Relaxed point defects in CaZn2Rh3 (P6/mmm)

Each is one defect in a periodic cell, named by the atoms that it adds and removes. Nearby atoms may have rearranged, and its site needn't be the most stable one. Unless it was free, the lattice is the bulk crystal's, which may come from another functional.

One Ca vacancy (Ca8Rh27Zn18), relaxed in PBEsol:
53
Lattice="0 9.2736 0 8.0312 -4.6368 0 0 0 -11.9748" pbc="T T T"
Rh 4.016 -2.318 -10.069
Rh 4.016 2.318 -10.069
Rh 0 4.637 -10.069
Rh 6.662 -2.265 -9.929
Rh 2.739 0 -9.929
Rh 6.662 2.265 -9.929
Rh 1.369 2.372 -9.929
Rh 5.292 4.637 -9.929
Rh 1.369 6.902 -9.929
Ca 0 0 -8.164
Zn 5.319 -3.071 -7.982
Zn 2.713 -1.566 -7.982
Ca 5.354 0 -7.984
Zn 2.713 1.566 -7.982
Zn 0 3.132 -7.982
Zn 5.319 3.071 -7.982
Ca 2.677 4.637 -7.984
Zn 0 6.141 -7.982
Rh 4.016 -2.318 -5.987
Rh 6.697 -2.326 -5.987
Rh 2.669 0 -5.987
Rh 1.334 2.311 -5.987
Rh 4.016 2.318 -5.987
Rh 6.697 2.326 -5.987
Rh 0 4.637 -5.987
Rh 5.362 4.637 -5.987
Rh 1.334 6.962 -5.987
Zn 5.319 -3.071 -3.993
Zn 2.713 -1.566 -3.993
Ca 5.354 0 -3.99
Zn 2.713 1.566 -3.993
Zn 0 3.132 -3.993
Zn 5.319 3.071 -3.993
Ca 2.677 4.637 -3.99
Zn 0 6.141 -3.993
Ca 0 0 -3.81
Rh 6.662 -2.265 -2.046
Rh 2.739 0 -2.046
Rh 6.662 2.265 -2.046
Rh 1.369 2.372 -2.046
Rh 5.292 4.637 -2.046
Rh 1.369 6.902 -2.046
Rh 4.016 -2.318 -1.906
Rh 4.016 2.318 -1.906
Rh 0 4.637 -1.906
Zn 5.559 -3.209 0
Zn 2.472 -1.427 0
Ca 5.354 0 0
Zn 2.472 1.427 0
Zn 0 2.855 0
Zn 5.559 3.209 0
Ca 2.677 4.637 0
Zn 0 6.419 0
